Relaxed structures from a DFT study of an O vacancy in a stack of monoclinic ZrO2(010) between TiN(001) electrodes with 5.5 more O per nm²

They can include metastable forms and reference structures, such as a clean host or a free molecule. Learned potentials proposed many of the starting structures, and made any amorphous part.

A periodic cell (N60O123Ti60Zr56, net moment 0.9 μB), relaxed in r2SCAN:
299
Lattice="10.6607 0 0 3.6445 10.1684 0 0.5174 -0.2549 30.6042" pbc="T T T"
Ti 5.837 7.708 0.018
Ti 8.292 9.28 0.005
N 11.252 2.253 0.122
N 11.956 6.404 0.146
Ti 9.869 6.657 0.072
N 6.118 9.849 0.118
N 8.935 0.426 0.206
N 4.835 1.318 0.155
N 7.212 3.039 0.169
N 3.053 3.897 0.204
N 5.41 5.626 0.198
N 7.843 7.24 0.238
N 3.679 8.145 0.2
N 10.226 8.948 0.233
N 9.568 4.697 0.258
Ti 11.324 2.154 2.149
N 0.362 0.087 2.233
Ti 8.977 0.502 2.211
N 6.882 0.925 2.207
Ti 4.796 1.352 2.191
N 2.734 1.767 2.204
N 9.261 2.593 2.208
Ti 7.205 3.023 2.226
N 5.117 3.471 2.178
Ti 3.037 3.835 2.235
N 11.655 4.293 2.177
N 7.498 5.144 2.231
N 3.367 6.028 2.19
N 9.901 6.823 2.221
N 5.761 7.723 2.201
Ti 3.687 8.197 2.223
N 12.28 8.542 2.201
N 8.148 9.391 2.17
Ti 6.057 9.889 2.189
Ti 9.579 4.672 2.266
Ti 5.423 5.586 2.267
Ti 11.972 6.418 2.256
Ti 7.836 7.253 2.28
Ti 10.227 8.984 2.271
N 4.806 1.343 4.322
Ti 2.737 1.758 4.337
N 11.338 2.186 4.327
N 7.2 3.036 4.333
Ti 5.117 3.456 4.335
N 3.055 3.882 4.335
Ti 11.664 4.279 4.312
N 5.437 5.593 4.345
Ti 3.369 6.012 4.311
N 11.966 6.416 4.339
Ti 5.75 7.725 4.326
N 10.207 8.966 4.349
Ti 8.138 9.406 4.292
N 6.068 9.827 4.326
Ti 0.35 0.096 4.386
N 8.949 0.502 4.356
Ti 6.886 0.925 4.357
Ti 9.275 2.599 4.353
N 9.585 4.713 4.357
Ti 7.504 5.142 4.355
Ti 9.896 6.831 4.351
N 7.823 7.274 4.36
N 3.684 8.137 4.351
Ti 12.28 8.558 4.363
Ti 4.795 1.31 6.444
Ti 7.224 3.03 6.433
Ti 3.044 3.889 6.448
Ti 9.595 4.679 6.447
Ti 5.419 5.625 6.431
Ti 11.992 6.394 6.427
Ti 7.801 7.31 6.438
Ti 10.174 8.987 6.437
N 0.335 0.083 6.521
Ti 8.944 0.543 6.469
N 6.879 0.925 6.493
N 2.75 1.762 6.456
Ti 11.347 2.208 6.491
N 9.278 2.606 6.507
N 5.136 3.468 6.458
N 11.661 4.301 6.507
N 7.51 5.16 6.474
N 3.37 6.013 6.492
N 9.89 6.833 6.494
N 5.742 7.717 6.495
Ti 3.692 8.108 6.456
N 12.272 8.558 6.503
N 8.13 9.395 6.461
Ti 6.075 9.824 6.478
N 4.851 1.411 8.418
N 3.117 3.85 8.444
N 5.453 5.582 8.444
N 11.956 6.471 8.424
N 5.971 9.829 8.441
N 11.393 2.168 8.476
N 7.211 3.039 8.517
N 9.557 4.696 8.475
N 7.846 7.285 8.515
N 10.176 8.953 8.471
N 8.918 0.553 8.616
Ti 5.14 3.484 8.575
Ti 9.914 6.747 8.626
N 3.662 8.112 8.592
Ti 0.314 0.151 8.711
Ti 6.884 0.975 8.666
Ti 7.449 5.172 8.716
Ti 12.241 8.497 8.666
Ti 5.713 7.761 8.794
Ti 3.337 6.007 8.924
Ti 2.887 1.637 9.014
Ti 9.316 2.707 9.018
Ti 11.752 4.265 8.951
Ti 8.267 9.219 9.035
O 3.699 0.388 10.286
O 2.079 5.17 10.345
O 5.079 3.397 10.54
O 10.66 3.562 10.469
O 10.136 6.262 10.516
O 6.086 8.109 10.545
O 10.734 0.558 10.632
O 6.78 0.831 10.605
O 7.447 5.077 10.553
O 4.3 6.11 10.641
O 11.995 8.593 10.57
O 2.477 2.511 10.687
O 8.93 8.617 10.762
O 8.541 2.535 10.941
Zr 8.771 0.305 11.453
Zr 3.519 4.407 11.549
Zr 9.122 4.658 11.529
Zr 6.418 2.521 11.838
Zr 11.527 2.146 11.921
Zr 10.571 7.62 11.948
Zr 7.844 9.793 11.982
Zr 5.24 7.203 12.137
O 4.884 1.305 12.823
O 9.121 6.268 12.859
O 10.037 1.101 12.979
O 3.648 6.069 13.041
O 12.051 8.901 13.026
O 2.168 0.969 13.118
O 2.258 3.58 13.079
O 10.333 3.634 13.081
O 4.989 3.708 13.127
O 7.668 3.715 13.102
O 4.163 8.627 13.102
O 7.457 1.123 13.158
O 6.743 8.6 13.183
O 9.397 8.822 13.249
O 6.41 6.166 13.398
O 11.66 6.362 13.363
Zr 13.304 7.513 14.028
Zr 3.608 2.301 14.123
Zr 8.916 2.33 14.167
Zr 8.046 7.3 14.227
Zr 11.519 4.628 14.495
Zr 6.234 4.536 14.614
Zr 5.358 9.648 14.562
Zr 10.74 9.709 14.628
O 3.431 0.61 15.308
O 8.722 0.652 15.405
O 7.905 5.66 15.427
O 3.898 8.318 15.641
O 4.81 3.169 15.67
O 7.476 3.172 15.73
O 10.155 3.237 15.652
O 2.171 3.426 15.701
O 6.565 8.303 15.74
O 9.261 8.28 15.725
O 11.926 8.306 15.678
O 6.078 0.628 16.003
O 0.784 0.663 15.962
O 5.168 5.691 15.98
O 10.688 5.696 16.037
Zr 3.62 4.534 16.843
Zr 8.926 4.577 16.81
Zr 8.021 9.677 16.774
Zr 13.379 9.697 16.763
Zr 6.208 2.29 17.22
Zr 11.538 2.333 17.201
Zr 5.309 7.394 17.191
Zr 10.673 7.407 17.215
O 3.518 6.333 17.814
O 4.472 1.234 17.924
O 9.839 1.249 17.922
O 8.964 6.312 17.92
O 12.109 8.789 18.235
O 2.306 3.675 18.281
O 4.961 3.717 18.305
O 7.642 3.691 18.276
O 10.319 3.707 18.323
O 4.112 8.775 18.314
O 6.774 8.775 18.265
O 9.436 8.795 18.338
O 1.805 1.212 18.641
O 7.143 1.218 18.665
O 6.244 6.303 18.653
O 11.581 6.333 18.715
Zr 3.518 2.281 19.405
Zr 8.87 2.298 19.395
Zr 8.001 7.394 19.38
Zr 13.325 7.395 19.382
Zr 6.25 4.597 19.841
Zr 11.57 4.599 19.837
Zr 5.376 9.664 19.828
Zr 10.709 9.668 19.832
O 3.46 0.567 20.526
O 8.799 0.579 20.521
O 2.671 5.65 20.486
O 7.973 5.658 20.507
O 2.139 3.197 20.945
O 4.808 3.193 20.852
O 10.126 3.203 20.861
O 3.946 8.277 20.861
O 6.606 8.268 20.932
O 9.274 8.269 20.87
O 11.944 8.274 20.921
O 7.472 3.201 20.963
O 0.785 0.592 21.26
O 6.137 0.574 21.283
O 5.322 5.652 21.309
O 10.642 5.654 21.313
Zr 3.583 4.575 22.005
Zr 8.908 4.579 22.023
Zr 8.045 9.653 22.006
Zr 13.389 9.673 21.996
Zr 6.195 2.309 22.442
Zr 11.514 2.325 22.437
Zr 10.668 7.39 22.434
Zr 5.347 7.379 22.455
O 4.482 1.21 23.128
O 3.606 6.301 23.129
O 8.928 6.316 23.134
O 9.799 1.218 23.175
O 2.307 3.711 23.49
O 4.981 3.688 23.543
O 7.656 3.699 23.539
O 10.309 3.711 23.531
O 4.093 8.765 23.519
O 6.765 8.756 23.476
O 9.43 8.773 23.531
O 12.093 8.783 23.458
O 1.821 1.218 23.807
O 7.152 1.252 23.881
O 6.257 6.289 23.934
O 11.621 6.305 23.884
Zr 3.52 2.293 24.589
Zr 7.969 7.357 24.621
Zr 13.305 7.362 24.597
Zr 8.89 2.321 24.653
Zr 5.311 9.715 25.026
Zr 10.677 9.702 24.986
Zr 6.274 4.552 25.113
Zr 11.603 4.614 25.091
O 3.343 0.596 25.728
O 7.927 5.702 25.825
O 8.646 0.684 25.871
O 2.624 5.674 25.868
O 3.847 8.292 26.048
O 4.833 3.121 26.076
O 2.193 3.16 26.139
O 10.215 3.269 26.054
O 9.205 8.276 26.089
O 11.891 8.37 26.087
O 6.496 8.326 26.181
O 5.885 0.528 26.346
O 11.252 0.666 26.31
O 7.524 3.224 26.304
O 10.577 5.829 26.414
O 5.205 5.593 26.472
Zr 7.898 9.641 27.224
Zr 3.619 4.406 27.298
Zr 9.087 4.665 27.289
Zr 13.319 9.665 27.252
Zr 5.122 7.328 27.537
Zr 6.211 2.108 27.571
Zr 11.567 2.248 27.648
Zr 10.59 7.641 27.609
O 4.431 1.131 28.374
O 4.21 8.922 28.463
O 10.032 3.309 28.585
O 2.062 3.785 28.634
O 12.262 8.384 28.642
O 2.086 0.805 28.669
O 7.441 0.962 28.694
O 10.209 0.973 28.697
O 5.269 3.513 28.704
O 3.897 5.99 28.669
O 9.151 8.786 28.671
O 7.768 4.825 28.771
O 10.137 6.158 28.821
O 6.581 7.617 28.796
Ti 0.757 -0.116 29.974
Ti 3.352 1.233 30.061
Ti 9.799 2.395 30.269
Ti 7.391 0.767 30.494
Ti 12.296 4.016 30.54
Ti 7.957 4.886 30.536
Ti 5.515 3.338 30.592
Ti 3.887 5.898 30.587
Ti 12.678 8.304 30.568

A periodic cell (N60O123Ti60Zr56), relaxed in r2SCAN:
299
Lattice="10.6607 0 0 3.6445 10.1684 0 0.5174 -0.2549 30.6042" pbc="T T T"
Ti 4.992 3.596 -0.002
Ti 5.836 7.716 0.021
Ti 8.289 9.29 0.02
N 11.25 2.256 0.122
N 11.952 6.41 0.144
Ti 9.864 6.662 0.078
N 6.112 9.855 0.119
N 8.932 0.438 0.208
N 4.83 1.326 0.154
N 7.209 3.044 0.17
N 3.049 3.903 0.203
N 5.407 5.633 0.196
N 7.839 7.245 0.237
N 3.676 8.155 0.198
N 10.224 8.955 0.232
N 9.563 4.703 0.258
N 0.357 0.095 2.233
Ti 8.973 0.511 2.215
N 6.878 0.933 2.207
Ti 4.791 1.36 2.192
N 2.73 1.774 2.201
Ti 11.32 2.161 2.152
N 9.256 2.601 2.209
Ti 7.201 3.031 2.226
N 5.113 3.48 2.176
Ti 3.032 3.841 2.235
N 11.65 4.299 2.174
N 7.493 5.151 2.229
N 3.363 6.037 2.186
N 9.897 6.83 2.22
N 5.756 7.731 2.199
Ti 3.684 8.206 2.223
N 12.276 8.549 2.198
N 8.145 9.399 2.168
Ti 6.053 9.897 2.191
Ti 9.573 4.678 2.267
Ti 5.419 5.594 2.266
Ti 11.967 6.425 2.256
Ti 7.832 7.259 2.279
Ti 10.222 8.992 2.271
N 4.801 1.352 4.32
Ti 2.732 1.768 4.335
N 11.333 2.195 4.325
N 7.194 3.045 4.331
Ti 5.111 3.464 4.331
N 3.049 3.891 4.333
Ti 11.659 4.288 4.308
N 5.431 5.601 4.343
Ti 3.363 6.018 4.307
N 11.961 6.424 4.337
Ti 5.745 7.733 4.325
N 3.679 8.144 4.348
N 10.203 8.974 4.346
Ti 8.133 9.415 4.288
N 6.064 9.836 4.324
Ti 0.344 0.104 4.389
N 8.944 0.511 4.355
Ti 6.882 0.934 4.361
Ti 9.271 2.608 4.358
N 9.579 4.721 4.356
Ti 7.496 5.151 4.356
Ti 9.891 6.84 4.351
N 7.818 7.282 4.357
Ti 12.275 8.566 4.36
Ti 4.788 1.321 6.436
Ti 7.214 3.043 6.433
Ti 3.038 3.899 6.443
Ti 9.587 4.687 6.443
Ti 5.408 5.636 6.427
Ti 11.99 6.401 6.422
Ti 7.792 7.318 6.431
Ti 10.169 8.997 6.431
N 0.331 0.091 6.521
Ti 8.938 0.552 6.466
N 6.873 0.936 6.491
N 2.745 1.771 6.457
Ti 11.345 2.219 6.486
N 9.271 2.616 6.523
N 5.128 3.478 6.457
N 11.654 4.311 6.508
N 7.5 5.171 6.477
N 3.364 6.022 6.491
N 9.883 6.843 6.491
N 5.736 7.726 6.493
Ti 3.687 8.113 6.451
N 12.267 8.566 6.499
N 8.125 9.403 6.468
Ti 6.068 9.833 6.467
N 4.843 1.417 8.414
N 3.108 3.857 8.444
N 11.948 6.481 8.418
N 5.975 9.833 8.435
N 11.395 2.176 8.469
N 7.199 3.054 8.514
N 9.542 4.715 8.476
N 5.436 5.598 8.451
N 7.837 7.299 8.508
N 10.17 8.967 8.462
N 8.911 0.556 8.625
Ti 6.874 0.982 8.639
Ti 5.126 3.497 8.565
Ti 9.9 6.764 8.595
N 3.657 8.119 8.592
Ti 12.237 8.505 8.644
Ti 0.313 0.158 8.677
Ti 7.435 5.185 8.699
Ti 5.714 7.775 8.778
Ti 11.748 4.282 8.933
Ti 3.333 6.022 8.922
Ti 2.88 1.648 8.994
Ti 9.303 2.723 8.965
Ti 8.252 9.246 8.989
O 3.691 0.391 10.277
O 2.071 5.182 10.343
O 5.065 3.408 10.543
O 10.659 3.57 10.46
O 10.13 6.267 10.51
O 6.091 8.104 10.546
O 10.737 0.57 10.625
O 6.768 0.841 10.608
O 7.426 5.099 10.552
O 11.984 8.599 10.559
O 2.484 2.518 10.693
O 4.283 6.115 10.684
O 8.948 8.622 10.76
O 8.528 2.55 10.932
Zr 8.762 0.331 11.402
Zr 3.501 4.406 11.54
Zr 9.105 4.666 11.489
Zr 6.413 2.53 11.814
Zr 11.511 2.135 11.875
Zr 10.547 7.644 11.901
Zr 7.855 9.794 11.958
Zr 5.253 7.208 12.132
O 4.864 1.322 12.813
O 9.154 6.258 12.868
O 10.013 1.106 12.958
O 4.176 8.686 13.045
O 12.043 8.936 12.992
O 2.156 1.006 13.136
O 2.234 3.605 13.074
O 10.302 3.631 13.064
O 4.971 3.731 13.133
O 7.655 3.721 13.098
O 3.646 6.115 13.134
O 7.43 1.134 13.17
O 6.755 8.617 13.187
O 9.4 8.825 13.248
O 6.43 6.175 13.396
O 11.703 6.378 13.427
Zr 13.324 7.646 13.969
Zr 3.613 2.323 14.109
Zr 8.898 2.321 14.149
Zr 8.061 7.3 14.215
Zr 11.464 4.615 14.414
Zr 6.245 4.535 14.602
Zr 5.384 9.68 14.551
Zr 10.735 9.71 14.619
O 3.434 0.644 15.323
O 8.728 0.645 15.4
O 7.911 5.665 15.429
O 10.169 3.238 15.631
O 3.913 8.35 15.599
O 4.839 3.155 15.68
O 7.492 3.175 15.728
O 2.213 3.626 15.673
O 6.577 8.319 15.739
O 9.274 8.284 15.722
O 11.955 8.293 15.653
O 6.092 0.62 16.007
O 0.798 0.69 15.955
O 5.153 5.696 15.96
O 10.723 5.698 16.025
Zr 8.942 4.579 16.804
Zr 8.03 9.681 16.778
Zr 13.392 9.709 16.76
Zr 3.701 4.501 16.919
Zr 6.24 2.276 17.215
Zr 11.549 2.346 17.202
Zr 5.324 7.4 17.173
Zr 10.681 7.403 17.202
O 3.481 6.346 17.739
O 4.489 1.235 17.929
O 9.86 1.262 17.914
O 8.972 6.314 17.908
O 12.118 8.791 18.215
O 2.328 3.65 18.285
O 4.99 3.701 18.321
O 7.663 3.688 18.271
O 10.338 3.713 18.315
O 4.122 8.762 18.295
O 6.782 8.773 18.262
O 9.442 8.796 18.334
O 1.809 1.204 18.635
O 6.234 6.298 18.64
O 7.166 1.21 18.66
O 11.582 6.337 18.718
Zr 3.527 2.257 19.428
Zr 8.884 2.3 19.403
Zr 8.011 7.396 19.38
Zr 13.327 7.396 19.377
Zr 11.583 4.601 19.84
Zr 5.38 9.654 19.828
Zr 10.718 9.664 19.833
Zr 6.274 4.599 19.858
O 3.463 0.552 20.528
O 8.814 0.574 20.513
O 2.703 5.64 20.453
O 7.991 5.656 20.497
O 3.954 8.274 20.847
O 2.152 3.195 20.947
O 4.822 3.189 20.852
O 10.14 3.203 20.856
O 6.616 8.258 20.926
O 9.285 8.264 20.865
O 11.957 8.267 20.908
O 7.489 3.197 20.962
O 0.797 0.589 21.257
O 6.147 0.571 21.276
O 5.341 5.646 21.313
O 10.665 5.649 21.317
Zr 3.595 4.57 22.012
Zr 8.924 4.576 22.035
Zr 8.058 9.643 22.017
Zr 13.4 9.671 22
Zr 6.205 2.304 22.449
Zr 11.524 2.321 22.444
Zr 10.679 7.388 22.439
Zr 5.357 7.377 22.461
O 4.49 1.207 23.123
O 3.606 6.304 23.114
O 8.934 6.318 23.127
O 9.805 1.219 23.17
O 12.1 8.78 23.449
O 2.316 3.709 23.488
O 4.987 3.687 23.539
O 7.664 3.697 23.535
O 10.316 3.711 23.529
O 4.101 8.763 23.515
O 6.774 8.753 23.471
O 9.438 8.772 23.528
O 1.828 1.214 23.805
O 7.158 1.249 23.88
O 6.26 6.288 23.935
O 11.625 6.304 23.886
Zr 3.526 2.29 24.598
Zr 7.974 7.356 24.631
Zr 13.31 7.359 24.604
Zr 8.895 2.321 24.664
Zr 5.317 9.714 25.035
Zr 10.682 9.701 24.996
Zr 6.28 4.549 25.121
Zr 11.612 4.616 25.102
O 3.353 0.59 25.724
O 7.939 5.696 25.819
O 8.654 0.679 25.867
O 2.637 5.673 25.86
O 3.856 8.291 26.046
O 4.841 3.118 26.073
O 2.201 3.157 26.139
O 10.221 3.27 26.054
O 9.213 8.273 26.087
O 11.899 8.366 26.082
O 6.505 8.319 26.175
O 5.893 0.526 26.35
O 11.26 0.669 26.309
O 7.529 3.217 26.299
O 10.59 5.828 26.418
O 5.217 5.59 26.477
Zr 7.903 9.633 27.237
Zr 3.631 4.4 27.315
Zr 9.098 4.669 27.301
Zr 13.327 9.664 27.26
Zr 5.126 7.327 27.545
Zr 6.211 2.108 27.58
Zr 10.599 7.645 27.62
Zr 11.573 2.248 27.657
O 4.433 1.131 28.371
O 4.219 8.927 28.46
O 10.034 3.309 28.587
O 2.064 3.788 28.632
O 12.268 8.389 28.641
O 2.089 0.808 28.67
O 7.445 0.966 28.696
O 10.21 0.974 28.695
O 5.259 3.518 28.698
O 3.898 5.994 28.668
O 9.159 8.788 28.668
O 7.763 4.825 28.767
O 10.131 6.157 28.818
O 6.59 7.633 28.793
Ti 0.756 -0.112 29.983
Ti 3.348 1.239 30.068
Ti 9.797 2.396 30.275
Ti 7.391 0.771 30.498
Ti 7.952 4.892 30.535
Ti 12.292 4.024 30.551
Ti 3.884 5.905 30.595
Ti 12.677 8.31 30.584

A periodic cell (N60O123Ti60Zr56, net moment 1 μB), relaxed in r2SCAN:
299
Lattice="10.6607 0 0 3.6445 10.1684 0 0.5174 -0.2549 30.6042" pbc="T T T"
Ti 5.837 7.712 0.015
Ti 8.292 9.284 0.003
N 11.252 2.258 0.12
N 11.957 6.409 0.145
Ti 9.87 6.662 0.069
N 6.118 9.854 0.116
N 8.935 0.431 0.204
N 4.836 1.323 0.154
N 7.213 3.043 0.167
N 3.053 3.902 0.202
N 5.41 5.632 0.196
N 7.843 7.245 0.236
N 3.68 8.15 0.198
N 10.227 8.953 0.231
N 9.568 4.702 0.256
Ti 11.325 2.159 2.147
N 0.363 0.092 2.231
Ti 8.977 0.507 2.209
N 6.882 0.93 2.205
Ti 4.796 1.357 2.189
N 2.735 1.771 2.203
N 9.262 2.598 2.206
Ti 7.205 3.028 2.224
N 5.118 3.477 2.176
Ti 3.038 3.84 2.233
N 11.655 4.298 2.175
N 7.499 5.15 2.229
N 3.367 6.033 2.189
N 9.902 6.828 2.22
N 5.761 7.729 2.199
Ti 3.687 8.202 2.221
N 12.28 8.546 2.2
N 8.149 9.396 2.169
Ti 6.057 9.893 2.187
Ti 9.58 4.677 2.264
Ti 5.422 5.591 2.265
Ti 11.973 6.423 2.255
Ti 7.836 7.258 2.278
Ti 10.227 8.989 2.27
N 4.807 1.348 4.32
Ti 2.738 1.763 4.336
N 11.339 2.192 4.325
N 7.2 3.042 4.331
Ti 5.117 3.46 4.332
N 3.055 3.888 4.333
Ti 11.665 4.284 4.309
N 5.438 5.598 4.343
Ti 3.369 6.017 4.31
N 11.966 6.421 4.338
Ti 9.896 6.837 4.35
Ti 5.751 7.731 4.325
N 3.685 8.142 4.349
N 10.208 8.971 4.347
Ti 8.139 9.411 4.29
N 6.069 9.832 4.324
Ti 0.35 0.101 4.384
N 8.949 0.507 4.353
Ti 6.886 0.93 4.356
Ti 9.276 2.604 4.351
N 9.585 4.718 4.354
Ti 7.504 5.148 4.353
N 7.823 7.279 4.358
Ti 12.28 8.563 4.361
Ti 4.795 1.315 6.443
Ti 7.224 3.036 6.431
Ti 3.045 3.893 6.447
Ti 9.595 4.683 6.445
Ti 5.419 5.63 6.429
Ti 11.993 6.399 6.426
Ti 7.802 7.315 6.436
Ti 10.175 8.992 6.436
N 0.336 0.088 6.518
Ti 8.944 0.548 6.466
N 6.879 0.93 6.491
N 2.75 1.767 6.454
Ti 11.346 2.213 6.489
N 9.278 2.611 6.504
N 5.137 3.473 6.456
N 11.661 4.306 6.505
N 7.511 5.165 6.473
N 3.37 6.018 6.49
N 9.89 6.838 6.492
N 5.743 7.722 6.493
Ti 3.692 8.113 6.454
N 12.272 8.563 6.501
N 8.13 9.4 6.46
Ti 6.075 9.829 6.477
N 4.852 1.417 8.416
N 3.118 3.854 8.442
N 5.453 5.587 8.442
N 11.956 6.477 8.422
N 5.971 9.835 8.439
N 11.394 2.173 8.474
N 7.212 3.043 8.515
N 9.558 4.701 8.473
N 7.847 7.29 8.513
N 10.177 8.958 8.47
N 8.918 0.559 8.612
Ti 5.14 3.49 8.574
Ti 9.917 6.751 8.625
N 3.662 8.117 8.589
Ti 0.314 0.157 8.706
Ti 6.885 0.981 8.664
Ti 7.45 5.177 8.716
Ti 12.242 8.504 8.664
Ti 5.713 7.766 8.793
Ti 11.752 4.269 8.948
Ti 3.337 6.013 8.923
Ti 2.888 1.641 9.014
Ti 9.315 2.711 9.017
Ti 8.268 9.221 9.03
O 3.7 0.392 10.282
O 2.079 5.173 10.342
O 5.08 3.403 10.538
O 10.66 3.566 10.467
O 10.138 6.265 10.515
O 6.087 8.114 10.542
O 10.732 0.564 10.632
O 6.781 0.835 10.604
O 7.448 5.083 10.551
O 4.299 6.116 10.638
O 11.996 8.598 10.569
O 2.477 2.514 10.686
O 8.932 8.621 10.76
O 8.541 2.54 10.941
Zr 8.773 0.308 11.455
Zr 3.519 4.411 11.548
Zr 9.123 4.662 11.529
Zr 6.418 2.524 11.837
Zr 11.526 2.15 11.919
Zr 10.572 7.624 11.945
Zr 7.845 9.795 11.979
Zr 5.239 7.207 12.136
O 4.884 1.309 12.82
O 9.12 6.273 12.857
O 10.037 1.104 12.981
O 3.648 6.072 13.036
O 12.051 8.904 13.025
O 2.167 0.974 13.118
O 2.259 3.585 13.077
O 10.333 3.639 13.08
O 4.989 3.711 13.125
O 7.667 3.72 13.101
O 4.163 8.629 13.103
O 7.457 1.127 13.157
O 6.743 8.604 13.181
O 9.398 8.826 13.248
O 6.41 6.17 13.396
O 11.66 6.366 13.361
Zr 13.303 7.513 14.029
Zr 3.607 2.304 14.12
Zr 8.916 2.335 14.166
Zr 8.046 7.304 14.225
Zr 11.521 4.633 14.495
Zr 6.233 4.541 14.612
Zr 5.357 9.652 14.561
Zr 10.74 9.714 14.626
O 3.431 0.613 15.306
O 8.721 0.657 15.404
O 7.904 5.665 15.425
O 3.897 8.323 15.641
O 4.808 3.175 15.669
O 7.474 3.177 15.729
O 10.154 3.241 15.651
O 2.169 3.424 15.699
O 6.564 8.307 15.738
O 9.26 8.285 15.723
O 11.925 8.311 15.678
O 6.077 0.632 16.002
O 0.784 0.667 15.961
O 5.168 5.696 15.978
O 10.686 5.7 16.035
Zr 3.615 4.54 16.836
Zr 8.925 4.582 16.808
Zr 8.021 9.682 16.772
Zr 13.378 9.701 16.762
Zr 6.206 2.295 17.218
Zr 11.537 2.337 17.199
Zr 5.308 7.399 17.189
Zr 10.673 7.411 17.212
O 3.518 6.338 17.814
O 4.471 1.239 17.922
O 9.838 1.253 17.921
O 8.963 6.317 17.918
O 12.108 8.793 18.234
O 2.304 3.681 18.278
O 4.96 3.722 18.304
O 7.641 3.696 18.274
O 10.317 3.711 18.321
O 4.112 8.78 18.313
O 6.773 8.78 18.263
O 9.436 8.8 18.337
O 1.804 1.218 18.64
O 7.142 1.223 18.664
O 6.244 6.308 18.652
O 11.581 6.338 18.713
Zr 3.518 2.288 19.402
Zr 8.87 2.304 19.393
Zr 8.001 7.399 19.378
Zr 13.325 7.4 19.38
Zr 6.248 4.601 19.838
Zr 11.569 4.604 19.835
Zr 5.376 9.669 19.825
Zr 10.708 9.673 19.83
O 3.46 0.573 20.524
O 8.798 0.584 20.52
O 2.669 5.656 20.485
O 7.972 5.663 20.505
O 2.138 3.202 20.943
O 4.807 3.198 20.851
O 10.125 3.208 20.86
O 3.946 8.282 20.86
O 6.606 8.274 20.93
O 9.274 8.274 20.869
O 11.944 8.28 20.92
O 7.471 3.206 20.961
O 0.784 0.598 21.259
O 6.136 0.579 21.282
O 5.321 5.657 21.306
O 10.641 5.659 21.311
Zr 3.582 4.581 22.002
Zr 8.907 4.585 22.02
Zr 8.044 9.658 22.003
Zr 13.388 9.678 21.993
Zr 6.194 2.314 22.44
Zr 11.513 2.33 22.435
Zr 10.667 7.395 22.432
Zr 5.346 7.385 22.453
O 4.482 1.214 23.127
O 3.607 6.306 23.129
O 8.928 6.321 23.133
O 9.799 1.222 23.174
O 2.307 3.716 23.488
O 4.981 3.693 23.542
O 7.656 3.704 23.538
O 10.308 3.716 23.529
O 4.092 8.77 23.518
O 6.765 8.761 23.474
O 9.43 8.778 23.529
O 12.093 8.788 23.457
O 1.821 1.224 23.805
O 7.152 1.257 23.879
O 6.257 6.294 23.931
O 11.621 6.31 23.883
Zr 3.52 2.298 24.587
Zr 7.969 7.362 24.618
Zr 13.304 7.367 24.594
Zr 8.889 2.326 24.65
Zr 5.311 9.72 25.024
Zr 10.676 9.708 24.984
Zr 6.274 4.557 25.11
Zr 11.602 4.619 25.089
O 3.342 0.601 25.727
O 7.925 5.708 25.824
O 8.645 0.689 25.871
O 2.623 5.679 25.867
O 3.846 8.297 26.047
O 4.832 3.126 26.075
O 2.192 3.165 26.137
O 10.215 3.274 26.052
O 9.203 8.281 26.087
O 11.89 8.376 26.085
O 6.495 8.331 26.18
O 5.884 0.533 26.344
O 11.25 0.671 26.309
O 7.524 3.229 26.302
O 10.575 5.834 26.412
O 5.203 5.599 26.47
Zr 7.897 9.645 27.223
Zr 13.318 9.671 27.25
Zr 3.618 4.412 27.295
Zr 9.086 4.67 27.285
Zr 5.121 7.333 27.534
Zr 6.211 2.113 27.568
Zr 11.566 2.253 27.645
Zr 10.589 7.647 27.607
O 4.431 1.136 28.373
O 4.209 8.928 28.462
O 10.032 3.314 28.584
O 2.062 3.789 28.632
O 12.261 8.389 28.641
O 2.087 0.81 28.667
O 7.441 0.967 28.692
O 10.209 0.979 28.696
O 5.27 3.518 28.702
O 3.897 5.995 28.667
O 9.151 8.791 28.669
O 7.769 4.832 28.77
O 10.139 6.163 28.82
O 6.582 7.623 28.794
Ti 0.759 -0.11 29.971
Ti 3.353 1.239 30.058
Ti 9.799 2.4 30.267
Ti 7.391 0.772 30.492
Ti 12.296 4.021 30.538
Ti 7.959 4.892 30.534
Ti 5.516 3.344 30.589
Ti 3.887 5.903 30.584
Ti 12.678 8.31 30.566
